Relaxed structures from a DFT study of these cases:
- (dimethylamino)trimethylsilane adsorbed on hydroxylated wurtzite ZnO(0001), with 5.6 bridging OH per nm²
- the reaction SiMe3(NMe2) → SiMe3* + NMe2* (SiMe3(NMe2) = (dimethylamino)trimethylsilane) on hydroxylated wurtzite ZnO(0001), with 5.6 bridging OH per nm²
- the reaction O-H* + SiMe3(NMe2) → O-SiMe3* + HNMe2 (SiMe3(NMe2) = (dimethylamino)trimethylsilane) on hydroxylated wurtzite ZnO(0001), with 5.6 bridging OH per nm²

They can include metastable forms and reference structures, such as a clean host or a free molecule. Learned potentials proposed many of the starting structures, and made any amorphous part.

A slab (H12O54Zn48), relaxed in r2SCAN+rVV10 with the first 54 atoms held:
114
Lattice="11.174 0 0 -5.587 9.677 0 0 0 32.5" pbc="T T F"
H 0.863 1.576 6
H 6.45 1.576 6
H 0.863 4.802 6
H 6.45 4.801 6
H 0.863 8.027 6
H 6.45 8.027 6
O 0.86 1.577 6.964
O 6.447 1.577 6.964
O 3.672 3.197 6.997
O 9.259 3.197 6.997
O 0.86 4.803 6.964
O 6.447 4.803 6.964
O -1.915 6.423 6.997
O 3.672 6.423 6.997
O 0.86 8.028 6.964
O 6.447 8.029 6.964
O -1.915 9.648 6.997
O 3.672 9.649 6.997
Zn 4.475 1.585 7.592
Zn 10.062 1.585 7.592
Zn 1.898 3.19 7.625
Zn 7.486 3.19 7.625
Zn -1.112 4.81 7.592
Zn 4.475 4.81 7.592
Zn -3.689 6.416 7.625
Zn 1.899 6.416 7.625
Zn -1.112 8.036 7.592
Zn 4.475 8.036 7.592
Zn -3.689 9.642 7.625
Zn 1.898 9.642 7.625
O 4.606 1.587 9.586
O 10.193 1.587 9.586
O 1.751 3.179 9.559
O 7.339 3.179 9.559
O -0.981 4.812 9.586
O 4.606 4.812 9.586
O 1.752 6.405 9.559
O 7.339 6.405 9.559
O -0.981 8.038 9.586
O 4.606 8.038 9.586
O -3.836 9.63 9.559
O 1.751 9.63 9.559
Zn 3.638 3.2 10.166
Zn 9.225 3.2 10.166
Zn -1.949 6.425 10.166
Zn 3.638 6.425 10.166
Zn -1.949 9.651 10.166
Zn 3.638 9.651 10.166
Zn 0.864 1.565 10.272
Zn 6.451 1.565 10.272
Zn 0.864 4.791 10.272
Zn 6.451 4.79 10.272
Zn 0.864 8.016 10.272
Zn 6.451 8.016 10.272
O 3.582 3.193 12.127
O 9.168 3.193 12.127
O -2.006 6.418 12.127
O 3.581 6.419 12.127
O -2.007 9.644 12.127
O 3.581 9.644 12.127
O 0.887 1.575 12.231
O 6.474 1.574 12.23
O 0.887 4.801 12.23
O 6.474 4.801 12.23
O 0.887 8.026 12.23
O 6.474 8.026 12.23
Zn 4.556 1.58 12.676
Zn 10.144 1.58 12.676
Zn -1.03 4.806 12.676
Zn 4.556 4.806 12.676
Zn -1.031 8.032 12.676
Zn 4.556 8.032 12.676
Zn 1.781 3.188 12.957
Zn 7.366 3.188 12.957
Zn 1.78 6.414 12.958
Zn 7.367 6.414 12.958
Zn -3.808 9.639 12.959
Zn 1.78 9.638 12.959
O 4.533 1.578 14.602
O 10.12 1.577 14.602
O -1.054 4.804 14.602
O 4.533 4.805 14.601
O -1.055 8.031 14.601
O 4.533 8.03 14.601
O 1.798 3.191 14.965
O 7.384 3.189 14.967
O 1.796 6.416 14.966
O 7.383 6.415 14.966
O -3.792 9.642 14.969
O 1.796 9.64 14.967
Zn 3.715 3.192 15.308
Zn 9.301 3.191 15.305
Zn -1.874 6.418 15.305
Zn 3.713 6.417 15.306
Zn -1.875 9.643 15.307
Zn 3.713 9.642 15.31
Zn 0.674 1.579 15.566
Zn 6.262 1.576 15.565
Zn 0.675 4.803 15.566
Zn 6.262 4.803 15.566
Zn 0.673 8.028 15.57
Zn 6.26 8.028 15.567
O -0.308 3.19 16.695
O 5.274 3.193 16.697
O -0.31 6.42 16.697
O 5.275 6.418 16.698
O -0.312 9.642 16.697
O 5.27 9.641 16.699
H -0.439 3.188 17.647
H 5.141 3.199 17.649
H -0.443 6.425 17.648
H 5.143 6.422 17.649
H -0.443 9.643 17.649
H 5.135 9.638 17.65

A slab (C5H27NO54SiZn48), relaxed in r2SCAN+rVV10 with the first 54 atoms held:
136
Lattice="11.174 0 0 -5.587 9.677 0 0 0 32.5" pbc="T T F"
H 0.863 1.576 6
H 6.45 1.576 6
H 0.863 4.802 6
H 6.45 4.802 6
H 0.863 8.027 6
H 6.45 8.027 6
O 0.86 1.577 6.964
O 6.447 1.577 6.964
O 3.672 3.197 6.997
O 9.259 3.197 6.997
O 0.86 4.803 6.964
O 6.447 4.803 6.964
O -1.915 6.423 6.997
O 3.672 6.423 6.997
O 0.86 8.028 6.964
O 6.447 8.029 6.964
O -1.915 9.648 6.997
O 3.672 9.648 6.997
Zn 4.475 1.585 7.592
Zn 10.062 1.585 7.592
Zn 1.898 3.19 7.626
Zn 7.486 3.19 7.626
Zn -1.112 4.81 7.592
Zn 4.475 4.81 7.592
Zn -3.688 6.416 7.626
Zn 1.898 6.416 7.626
Zn -1.112 8.036 7.592
Zn 4.475 8.036 7.592
Zn -3.688 9.642 7.626
Zn 1.898 9.642 7.626
O 4.606 1.587 9.586
O 10.193 1.587 9.586
O 1.752 3.179 9.559
O 7.339 3.179 9.559
O -0.981 4.812 9.586
O 4.606 4.812 9.586
O 1.752 6.405 9.559
O 7.339 6.405 9.559
O -0.981 8.038 9.586
O 4.606 8.038 9.586
O -3.836 9.63 9.559
O 1.752 9.63 9.559
Zn 3.638 3.2 10.166
Zn 9.225 3.2 10.166
Zn -1.949 6.425 10.166
Zn 3.638 6.425 10.166
Zn -1.949 9.651 10.166
Zn 3.638 9.651 10.166
Zn 0.864 1.565 10.272
Zn 6.451 1.565 10.272
Zn 0.864 4.791 10.272
Zn 6.451 4.79 10.272
Zn 0.864 8.016 10.272
Zn 6.451 8.016 10.272
O 9.225 0.01 12.145
O 9.182 3.122 12.138
O -1.942 6.395 12.123
O 3.607 6.461 12.116
O 6.399 1.606 12.185
O 3.571 3.23 12.151
O 0.899 4.798 12.221
O 6.435 4.808 12.211
O 0.877 8.029 12.199
O 6.502 8.004 12.234
O -1.979 9.611 12.157
O 0.869 1.572 12.292
Zn 4.516 1.598 12.701
Zn -1.024 4.749 12.671
Zn 4.537 4.852 12.747
Zn 4.576 8.05 12.697
Zn 7.356 -0.001 12.792
Zn -1 7.997 12.77
Zn 10.149 1.584 12.902
Zn 7.35 3.187 12.884
Zn 1.8 6.433 12.907
Zn 7.426 6.364 12.885
Zn -3.79 9.622 12.93
Zn 1.773 3.205 12.974
O 4.396 1.621 14.64
O -1.012 4.6 14.574
O 4.653 8.135 14.63
O 7.303 0.128 14.713
O 4.456 4.967 14.678
O -0.949 7.929 14.717
O 7.248 3.193 14.824
O 10.172 1.537 14.933
O 7.524 6.295 14.865
O 1.789 6.467 14.858
O 1.756 3.229 15.048
O -3.752 9.546 14.991
Zn 3.71 3.307 15.329
Zn 6.436 7.843 15.324
Zn -1.782 9.573 15.286
Zn 3.541 9.585 15.301
Zn 9.12 3.19 15.437
Zn 0.725 4.932 15.432
Zn -1.752 6.258 15.381
Zn 0.88 1.517 15.536
Zn 6.216 1.627 15.476
Zn 6.266 4.814 15.537
Zn 3.68 6.622 15.51
Zn 0.905 8.16 15.58
O 5.409 0.005 16.65
O 5.293 3.295 16.699
O 5.483 6.513 16.688
O 2.776 8.218 16.684
O -0.376 5.924 16.837
O 9.016 3.736 17.284
H -2.494 8.474 17.306
H 9.853 1.325 17.426
H -0.885 5.278 17.359
H 5.184 3.381 17.65
H 8.132 3.594 17.634
H 5.466 6.507 17.648
H 2.792 8.29 17.641
H -0.247 9.673 17.607
H 5.026 9.399 17.651
N 0.766 1.376 17.754
H -0.194 3.261 17.753
H 1.596 3.33 17.808
H -4.092 7.927 17.83
H 3.923 1.78 17.862
C 10.607 0.765 17.982
C -3.205 8.488 18.136
C 0.709 2.807 18.165
Si 1.987 0.517 18.765
C 3.514 1.572 18.853
H -2.735 7.919 18.945
H 10.32 0.801 19.039
H 0.649 2.916 19.256
H 4.284 1.041 19.422
H 3.326 2.519 19.362
C 1.299 0.317 20.498
H -5.061 9.224 20.551
H 0.884 1.239 20.909
H 2.114 0.004 21.156

A slab (C5H27NO54SiZn48), relaxed in r2SCAN+rVV10 with the first 54 atoms held:
136
Lattice="11.174 0 0 -5.587 9.677 0 0 0 32.5" pbc="T T F"
H 0.863 1.576 6
H 6.45 1.576 6
H 0.863 4.802 6
H 6.45 4.802 6
H 0.863 8.027 6
H 6.45 8.027 6
O 0.86 1.577 6.964
O 6.447 1.577 6.964
O 3.672 3.197 6.997
O 9.259 3.197 6.997
O 0.86 4.803 6.964
O 6.447 4.803 6.964
O -1.915 6.423 6.997
O 3.672 6.423 6.997
O 0.86 8.028 6.964
O 6.447 8.029 6.964
O -1.915 9.648 6.997
O 3.672 9.648 6.997
Zn 4.475 1.585 7.592
Zn 10.062 1.585 7.592
Zn 1.898 3.19 7.626
Zn 7.486 3.19 7.626
Zn -1.112 4.81 7.592
Zn 4.475 4.81 7.592
Zn -3.688 6.416 7.626
Zn 1.898 6.416 7.626
Zn -1.112 8.036 7.592
Zn 4.475 8.036 7.592
Zn -3.688 9.642 7.626
Zn 1.898 9.642 7.626
O 4.606 1.587 9.586
O 10.193 1.587 9.586
O 1.752 3.179 9.559
O 7.339 3.179 9.559
O -0.981 4.812 9.586
O 4.606 4.812 9.586
O 1.752 6.405 9.559
O 7.339 6.405 9.559
O -0.981 8.038 9.586
O 4.606 8.038 9.586
O -3.836 9.63 9.559
O 1.752 9.63 9.559
Zn 3.638 3.2 10.166
Zn 9.225 3.2 10.166
Zn -1.949 6.425 10.166
Zn 3.638 6.425 10.166
Zn -1.949 9.651 10.166
Zn 3.638 9.651 10.166
Zn 0.864 1.565 10.272
Zn 6.451 1.565 10.272
Zn 0.864 4.791 10.272
Zn 6.451 4.79 10.272
Zn 0.864 8.016 10.272
Zn 6.451 8.016 10.272
O 3.581 3.193 12.13
O 9.174 3.193 12.125
O -2.007 6.416 12.127
O 3.58 6.42 12.126
O -2.006 9.641 12.127
O 3.579 9.647 12.127
O 0.891 1.575 12.231
O 6.472 1.575 12.228
O 0.891 4.8 12.232
O 6.472 4.801 12.228
O 0.887 8.029 12.231
O 6.474 8.023 12.231
Zn 4.555 1.578 12.675
Zn 10.147 1.579 12.674
Zn -1.028 4.807 12.675
Zn 4.556 4.808 12.675
Zn -1.031 8.029 12.675
Zn 4.556 8.034 12.673
Zn 7.37 3.188 12.949
Zn 1.781 3.188 12.965
Zn 1.779 6.416 12.956
Zn 7.366 6.41 12.96
Zn -3.807 9.636 12.957
Zn 1.779 9.643 12.96
O 4.528 1.566 14.602
O 10.132 1.577 14.6
O -1.043 4.806 14.6
O 4.527 4.815 14.602
O -1.056 8.02 14.601
O 4.531 8.039 14.598
O 7.398 3.189 14.946
O 1.798 3.189 14.982
O 1.794 6.425 14.966
O 7.381 6.405 14.97
O -3.792 9.632 14.967
O 1.794 9.651 14.97
Zn 3.727 3.19 15.3
Zn 9.306 3.191 15.3
Zn -1.877 6.409 15.311
Zn 3.712 6.43 15.302
Zn -1.875 9.63 15.305
Zn 3.711 9.649 15.308
Zn 0.681 1.57 15.563
Zn 6.261 1.591 15.571
Zn 0.681 4.811 15.561
Zn 6.261 4.789 15.57
Zn 0.673 8.034 15.566
Zn 6.259 8.024 15.566
O -0.339 3.191 16.713
O 5.313 3.191 16.669
O -0.319 6.413 16.706
O 5.273 6.433 16.699
O -0.315 9.629 16.701
O 5.267 9.644 16.702
H 3.171 4.856 17.548
H 3.125 1.527 17.597
H 5.15 3.193 17.629
H -0.534 3.193 17.654
H -0.44 6.417 17.659
H 5.14 6.46 17.65
H -0.444 9.602 17.652
H 5.139 9.627 17.654
H 1.46 1.77 18.14
H 1.498 4.662 18.091
C 2.534 4.746 18.433
C 2.495 1.674 18.481
H 2.61 5.669 19.015
H 2.556 0.768 19.089
Si 2.999 3.219 19.4
H 6.421 1.936 19.493
N 4.739 3.196 19.549
H 6.444 4.426 19.496
H 4.871 1.104 19.645
H 4.909 5.285 19.659
C 5.429 1.987 19.96
C 5.453 4.39 19.965
H 1.055 3.336 20.95
H 5.568 1.931 21.05
C 2.141 3.271 21.067
H 5.595 4.436 21.056
H 2.458 4.141 21.648
H 2.356 2.379 21.66

A slab (C5H27NO54SiZn48), relaxed in r2SCAN+rVV10 with the first 54 atoms held:
136
Lattice="11.174 0 0 -5.587 9.677 0 0 0 32.5" pbc="T T F"
H 0.863 1.576 6
H 6.45 1.576 6
H 0.863 4.802 6
H 6.45 4.802 6
H 0.863 8.027 6
H 6.45 8.027 6
O 0.86 1.577 6.964
O 6.447 1.577 6.964
O 3.672 3.197 6.997
O 9.259 3.197 6.997
O 0.86 4.803 6.964
O 6.447 4.803 6.964
O -1.915 6.423 6.997
O 3.672 6.423 6.997
O 0.86 8.028 6.964
O 6.447 8.029 6.964
O -1.915 9.648 6.997
O 3.672 9.648 6.997
Zn 4.475 1.585 7.592
Zn 10.062 1.585 7.592
Zn 1.898 3.19 7.626
Zn 7.486 3.19 7.626
Zn -1.112 4.81 7.592
Zn 4.475 4.81 7.592
Zn -3.688 6.416 7.626
Zn 1.898 6.416 7.626
Zn -1.112 8.036 7.592
Zn 4.475 8.036 7.592
Zn -3.688 9.642 7.626
Zn 1.898 9.642 7.626
O 4.606 1.587 9.586
O 10.193 1.587 9.586
O 1.752 3.179 9.559
O 7.339 3.179 9.559
O -0.981 4.812 9.586
O 4.606 4.812 9.586
O 1.752 6.405 9.559
O 7.339 6.405 9.559
O -0.981 8.038 9.586
O 4.606 8.038 9.586
O -3.836 9.63 9.559
O 1.752 9.63 9.559
Zn 3.638 3.2 10.166
Zn 9.225 3.2 10.166
Zn -1.949 6.425 10.166
Zn 3.638 6.425 10.166
Zn -1.949 9.651 10.166
Zn 3.638 9.651 10.166
Zn 0.864 1.565 10.272
Zn 6.451 1.565 10.272
Zn 0.864 4.791 10.272
Zn 6.451 4.79 10.272
Zn 0.864 8.016 10.272
Zn 6.451 8.016 10.272
O 9.177 3.13 12.146
O 3.576 3.227 12.148
O -1.945 6.407 12.123
O 3.613 6.443 12.117
O 3.614 9.655 12.132
O 6.416 1.631 12.196
O 0.896 4.796 12.223
O 6.439 4.795 12.225
O 0.875 8.037 12.202
O 6.502 8.016 12.231
O -1.986 9.621 12.151
O 0.873 1.568 12.266
Zn 4.524 1.595 12.702
Zn -1.026 4.759 12.658
Zn 4.579 8.037 12.695
Zn 7.344 0.012 12.808
Zn 10.149 1.554 12.828
Zn 4.538 4.839 12.768
Zn -1.008 8.018 12.76
Zn 7.359 3.195 12.948
Zn 1.804 6.436 12.89
Zn 7.413 6.373 12.872
Zn 1.776 3.188 12.959
Zn -3.791 9.634 12.957
O 4.42 1.61 14.631
O -1.021 4.661 14.575
O 4.651 8.089 14.625
O 7.283 0.15 14.736
O 4.457 4.931 14.706
O -0.95 7.971 14.71
O 10.141 1.454 14.813
O 7.515 6.305 14.848
O 1.79 6.472 14.846
O 7.335 3.218 14.931
O 1.741 3.213 15.009
O -3.773 9.577 14.994
Zn 3.685 3.264 15.344
Zn -1.77 6.315 15.321
Zn 6.438 7.859 15.34
Zn 3.535 9.535 15.29
Zn -1.82 9.596 15.334
Zn 9.227 3.127 15.366
Zn 0.751 4.912 15.361
Zn 6.202 1.639 15.545
Zn 3.691 6.593 15.523
Zn 0.902 8.178 15.535
Zn 0.759 1.564 15.606
Zn 6.258 4.814 15.574
O 5.253 3.213 16.706
O 5.547 6.484 16.691
O 2.78 8.163 16.674
O -0.25 9.652 16.699
O -0.456 5.864 16.82
H 8.489 1.265 17.134
O -0.931 3.243 17.074
H -0.808 4.197 17.259
H -3.821 9.223 17.406
H -0.176 6.493 17.49
H 2.817 1.662 17.637
H 2.862 8.343 17.614
H 5.278 0.059 17.654
N 0.716 1.353 17.688
H 5.165 3.192 17.663
H 5.581 6.529 17.65
H 5.615 9.034 17.731
H 1.846 3.136 17.841
C -4.664 9.605 17.994
C 1.925 2.084 18.121
C 8.622 1.549 18.184
H 7.963 2.414 18.33
Si -0.777 2.125 18.603
H 8.25 0.731 18.804
H -4.444 9.431 19.05
H 0.202 4.435 19.091
H 2.071 2.02 19.208
C -0.444 3.717 19.602
H -1.403 4.226 19.752
H 4.684 9.605 20.03
C 10.527 0.981 20.181
H -0.027 3.518 20.59
H 0.312 1.02 20.712
H 9.78 1.383 20.877

A slab (C5H27NO54SiZn48), relaxed in r2SCAN+rVV10 with the first 54 atoms held:
136
Lattice="11.174 0 0 -5.587 9.677 0 0 0 32.5" pbc="T T F"
H 0.863 1.576 6
H 6.45 1.576 6
H 0.863 4.802 6
H 6.45 4.802 6
H 0.863 8.027 6
H 6.45 8.027 6
O 0.86 1.577 6.964
O 6.447 1.577 6.964
O 3.672 3.197 6.997
O 9.259 3.197 6.997
O 0.86 4.803 6.964
O 6.447 4.803 6.964
O -1.915 6.423 6.997
O 3.672 6.423 6.997
O 0.86 8.028 6.964
O 6.447 8.029 6.964
O -1.915 9.648 6.997
O 3.672 9.648 6.997
Zn 4.475 1.585 7.592
Zn 10.062 1.585 7.592
Zn 1.898 3.19 7.626
Zn 7.486 3.19 7.626
Zn -1.112 4.81 7.592
Zn 4.475 4.81 7.592
Zn -3.688 6.416 7.626
Zn 1.898 6.416 7.626
Zn -1.112 8.036 7.592
Zn 4.475 8.036 7.592
Zn -3.688 9.642 7.626
Zn 1.898 9.642 7.626
O 4.606 1.587 9.586
O 10.193 1.587 9.586
O 1.752 3.179 9.559
O 7.339 3.179 9.559
O -0.981 4.812 9.586
O 4.606 4.812 9.586
O 1.752 6.405 9.559
O 7.339 6.405 9.559
O -0.981 8.038 9.586
O 4.606 8.038 9.586
O -3.836 9.63 9.559
O 1.752 9.63 9.559
Zn 3.638 3.2 10.166
Zn 9.225 3.2 10.166
Zn -1.949 6.425 10.166
Zn 3.638 6.425 10.166
Zn -1.949 9.651 10.166
Zn 3.638 9.651 10.166
Zn 0.864 1.565 10.272
Zn 6.451 1.565 10.272
Zn 0.864 4.791 10.272
Zn 6.451 4.79 10.272
Zn 0.864 8.016 10.272
Zn 6.451 8.016 10.272
O 3.579 3.192 12.127
O 9.165 3.198 12.125
O -2.006 6.426 12.124
O 3.582 6.418 12.128
O -2.006 9.645 12.125
O 3.582 9.647 12.131
O 0.887 1.57 12.229
O 6.476 1.573 12.232
O 0.888 4.794 12.229
O 6.473 4.801 12.23
O 0.891 8.025 12.231
O 6.471 8.025 12.229
Zn 4.557 1.581 12.674
Zn 10.144 1.587 12.673
Zn -1.031 4.812 12.667
Zn 4.556 4.803 12.674
Zn -1.027 8.035 12.675
Zn 4.556 8.032 12.679
Zn 1.778 3.18 12.962
Zn 7.365 3.188 12.957
Zn 1.778 6.408 12.955
Zn 7.367 6.415 12.956
Zn -3.806 9.635 12.959
Zn 1.781 9.638 12.966
O 4.536 1.583 14.599
O 10.12 1.614 14.598
O -1.056 4.83 14.589
O 4.532 4.796 14.601
O -1.04 8.044 14.6
O 4.529 8.032 14.608
O 1.792 3.168 14.973
O 7.38 3.195 14.968
O 1.796 6.399 14.964
O 7.385 6.419 14.96
O -3.786 9.627 14.963
O 1.801 9.639 14.981
Zn 3.71 3.187 15.312
Zn 9.298 3.223 15.299
Zn -1.876 6.437 15.307
Zn 3.716 6.41 15.295
Zn -1.871 9.648 15.309
Zn 3.731 9.666 15.297
Zn 0.671 1.562 15.577
Zn 6.26 1.581 15.565
Zn 0.671 4.797 15.558
Zn 6.263 4.807 15.566
Zn 0.683 8.017 15.564
Zn 6.26 8.031 15.577
O 10.871 0.007 16.686
O 5.272 3.189 16.705
O -0.321 3.254 16.704
O -0.33 6.438 16.698
O 5.293 6.411 16.69
O -0.324 9.662 16.715
H 3.05 7.907 17.364
H 10.573 0.128 17.602
H -0.453 3.391 17.645
H 5.16 6.401 17.641
H -0.46 6.476 17.649
H 5.078 0.046 17.657
H 5.142 3.19 17.657
H 7.717 0.661 17.835
H 8.784 2.07 17.849
H 1.488 8.129 18.17
C 2.505 7.748 18.301
C 8.31 1.31 18.484
H 2.432 6.669 18.459
N 9.328 0.545 19.189
H 7.621 1.83 19.168
H 5.743 7.918 19.182
H -0.483 2.13 19.41
Si 3.411 8.588 19.698
C 10.157 1.395 20.025
C 5.056 7.755 20.017
H 4.916 6.677 20.14
H -0.264 0.803 20.549
H 9.573 1.949 20.776
H 5.54 8.116 20.928
H 1.401 8.995 21.108
C 2.374 8.519 21.258
H 2.19 7.486 21.567
H 2.867 9.027 22.091

A slab (C5H27NO54SiZn48), relaxed in r2SCAN+rVV10 with the first 54 atoms held:
136
Lattice="11.174 0 0 -5.587 9.677 0 0 0 32.5" pbc="T T F"
H 0.863 1.576 6
H 6.45 1.576 6
H 0.863 4.802 6
H 6.45 4.802 6
H 0.863 8.027 6
H 6.45 8.027 6
O 0.86 1.577 6.964
O 6.447 1.577 6.964
O 3.672 3.197 6.997
O 9.259 3.197 6.997
O 0.86 4.803 6.964
O 6.447 4.803 6.964
O -1.915 6.423 6.997
O 3.672 6.423 6.997
O 0.86 8.028 6.964
O 6.447 8.029 6.964
O -1.915 9.648 6.997
O 3.672 9.648 6.997
Zn 4.475 1.585 7.592
Zn 10.062 1.585 7.592
Zn 1.898 3.19 7.626
Zn 7.486 3.19 7.626
Zn -1.112 4.81 7.592
Zn 4.475 4.81 7.592
Zn -3.688 6.416 7.626
Zn 1.898 6.416 7.626
Zn -1.112 8.036 7.592
Zn 4.475 8.036 7.592
Zn -3.688 9.642 7.626
Zn 1.898 9.642 7.626
O 4.606 1.587 9.586
O 10.193 1.587 9.586
O 1.752 3.179 9.559
O 7.339 3.179 9.559
O -0.981 4.812 9.586
O 4.606 4.812 9.586
O 1.752 6.405 9.559
O 7.339 6.405 9.559
O -0.981 8.038 9.586
O 4.606 8.038 9.586
O -3.836 9.63 9.559
O 1.752 9.63 9.559
Zn 3.638 3.2 10.166
Zn 9.225 3.2 10.166
Zn -1.949 6.425 10.166
Zn 3.638 6.425 10.166
Zn -1.949 9.651 10.166
Zn 3.638 9.651 10.166
Zn 0.864 1.565 10.272
Zn 6.451 1.565 10.272
Zn 0.864 4.791 10.272
Zn 6.451 4.79 10.272
Zn 0.864 8.016 10.272
Zn 6.451 8.016 10.272
O 3.582 3.178 12.112
O 9.177 3.164 12.146
O -1.996 6.381 12.149
O 3.598 6.406 12.104
O -2.001 9.628 12.12
O 3.6 9.658 12.14
O 0.861 1.587 12.249
O 6.475 1.581 12.228
O 0.855 4.836 12.238
O 6.489 4.805 12.226
O 6.491 8.024 12.223
O 0.881 8.064 12.221
Zn 4.569 4.79 12.648
Zn 4.565 8.027 12.644
Zn 4.562 1.567 12.667
Zn -1.033 8.013 12.674
Zn 10.129 1.578 12.802
Zn -1.054 4.763 12.751
Zn 1.781 3.219 12.892
Zn 1.801 6.46 12.89
Zn -3.801 9.646 12.92
Zn 7.371 3.189 12.977
Zn 7.368 6.413 12.968
Zn 1.797 9.659 12.97
O 4.493 1.536 14.585
O 4.524 4.742 14.555
O -1.068 7.974 14.6
O 4.565 7.95 14.553
O -1.063 4.678 14.716
O 10.145 1.542 14.765
O 1.779 3.311 14.899
O 1.845 6.523 14.88
O -3.792 9.662 14.937
O 7.338 3.196 14.959
O 7.37 6.436 14.996
O 1.825 9.664 14.967
Zn 3.704 3.161 15.309
Zn -1.877 6.363 15.328
Zn 3.74 6.359 15.307
Zn -1.875 9.596 15.313
Zn 0.833 1.658 15.441
Zn 0.754 4.978 15.387
Zn 3.746 9.53 15.375
Zn 9.245 3.107 15.534
Zn 6.289 8.064 15.501
Zn 6.233 1.577 15.556
Zn 6.227 4.802 15.555
Zn 0.681 8.075 15.558
O -0.244 6.396 16.642
O 5.191 3.09 16.712
O -0.319 9.602 16.678
O 5.123 6.169 16.781
O 5.081 9.075 16.891
H 1.871 3.845 17.125
O 0.411 1.846 17.347
H 7.484 4.17 17.421
H 4.819 8.296 17.399
H 0.062 0.942 17.504
H 7.619 1.904 17.548
H 4.996 2.965 17.645
N 9.324 3.168 17.637
H 4.856 5.712 17.585
H -0.264 6.272 17.596
H -0.446 9.554 17.63
H -2.291 5.245 17.668
H 9.163 1.049 17.792
C 8.596 1.944 18.048
C 8.43 4.297 17.96
C 1.463 4.063 18.116
H 1.466 5.139 18.294
Si -0.158 3.138 18.585
H 2.19 3.629 18.816
H 8.186 4.35 19.025
H 8.404 1.936 19.129
H -0.782 5.556 19.469
H -0.281 0.785 19.595
C -0.063 1.799 19.937
C -0.631 4.544 19.865
H 0.97 1.784 20.301
H -1.49 4.323 20.506
H 0.236 4.608 20.534
H -0.697 2.018 20.799

A slab (C5H27NO54SiZn48), relaxed in r2SCAN+rVV10 with the first 54 atoms held:
136
Lattice="11.174 0 0 -5.587 9.677 0 0 0 32.5" pbc="T T F"
H 0.863 1.576 6
H 6.45 1.576 6
H 0.863 4.802 6
H 6.45 4.802 6
H 0.863 8.027 6
H 6.45 8.027 6
O 0.86 1.577 6.964
O 6.447 1.577 6.964
O 3.672 3.197 6.997
O 9.259 3.197 6.997
O 0.86 4.803 6.964
O 6.447 4.803 6.964
O -1.915 6.423 6.997
O 3.672 6.423 6.997
O 0.86 8.028 6.964
O 6.447 8.029 6.964
O -1.915 9.648 6.997
O 3.672 9.648 6.997
Zn 4.475 1.585 7.592
Zn 10.062 1.585 7.592
Zn 1.898 3.19 7.626
Zn 7.486 3.19 7.626
Zn -1.112 4.81 7.592
Zn 4.475 4.81 7.592
Zn -3.688 6.416 7.626
Zn 1.898 6.416 7.626
Zn -1.112 8.036 7.592
Zn 4.475 8.036 7.592
Zn -3.688 9.642 7.626
Zn 1.898 9.642 7.626
O 4.606 1.587 9.586
O 10.193 1.587 9.586
O 1.752 3.179 9.559
O 7.339 3.179 9.559
O -0.981 4.812 9.586
O 4.606 4.812 9.586
O 1.752 6.405 9.559
O 7.339 6.405 9.559
O -0.981 8.038 9.586
O 4.606 8.038 9.586
O -3.836 9.63 9.559
O 1.752 9.63 9.559
Zn 3.638 3.2 10.166
Zn 9.225 3.2 10.166
Zn -1.949 6.425 10.166
Zn 3.638 6.425 10.166
Zn -1.949 9.651 10.166
Zn 3.638 9.651 10.166
Zn 0.864 1.565 10.272
Zn 6.451 1.565 10.272
Zn 0.864 4.791 10.272
Zn 6.451 4.79 10.272
Zn 0.864 8.016 10.272
Zn 6.451 8.016 10.272
O 9.229 0.008 12.148
O 9.179 3.111 12.142
O -1.936 6.371 12.106
O 3.61 6.457 12.125
O -1.999 9.637 12.149
O 6.414 1.59 12.199
O 3.584 3.235 12.163
O 0.905 4.791 12.22
O 6.423 4.795 12.209
O 6.523 8.005 12.215
O 0.863 8.057 12.205
O 0.861 1.576 12.295
Zn 4.527 1.599 12.708
Zn -1.023 4.735 12.672
Zn -1.042 8.005 12.707
Zn 4.603 8.055 12.674
Zn 7.383 0.005 12.836
Zn 4.544 4.854 12.784
Zn 10.147 1.58 12.929
Zn 7.349 3.19 12.899
Zn 1.782 6.441 12.852
Zn 7.424 6.357 12.866
Zn -3.807 9.623 12.949
Zn 1.782 3.195 12.976
O -0.977 4.57 14.572
O -1.064 7.929 14.644
O 4.726 8.11 14.593
O 4.431 1.611 14.653
O 4.459 4.99 14.734
O 7.358 0.067 14.789
O 7.251 3.18 14.839
O 7.556 6.256 14.804
O 1.737 6.527 14.821
O 10.167 1.515 14.962
O 1.785 3.232 15.049
O -3.772 9.555 15
Zn -1.824 9.585 15.289
Zn 9.125 3.177 15.445
Zn 3.74 3.295 15.36
Zn 0.751 4.922 15.414
Zn -1.763 6.214 15.369
Zn 3.638 6.643 15.355
Zn 6.488 7.806 15.391
Zn 0.745 8.142 15.393
Zn 3.613 9.512 15.378
Zn 6.243 1.612 15.497
Zn 0.877 1.525 15.579
Zn 6.304 4.843 15.626
O -0.173 9.598 16.625
O 5.311 3.276 16.706
O -0.294 6.024 16.772
O 5.96 6.522 16.838
O 3.365 8.045 16.825
O -2.12 3.916 17.223
H 5.158 6.734 17.331
H -2.552 8.549 17.335
H -0.785 5.433 17.368
H 2.589 8.017 17.394
H 9.876 1.42 17.464
H -0.279 9.49 17.574
H -0.126 3.372 17.716
H 5.202 3.381 17.654
H 8.226 3.747 17.681
N 0.794 1.469 17.778
H 1.667 3.407 17.771
H 5.016 9.507 17.821
H 3.988 1.766 17.867
H -4.041 7.929 18.047
C 10.626 0.896 18.06
C 0.769 2.912 18.143
C -3.177 8.574 18.232
Si 2.009 0.612 18.814
C 3.556 1.64 18.862
H -2.588 8.091 19.021
H 10.35 1.028 19.112
H 0.712 3.054 19.23
H 3.397 2.625 19.304
H 4.3 1.121 19.475
C 1.318 0.477 20.55
H -5.059 9.405 20.622
H 0.929 1.42 20.939
H 2.127 0.162 21.214
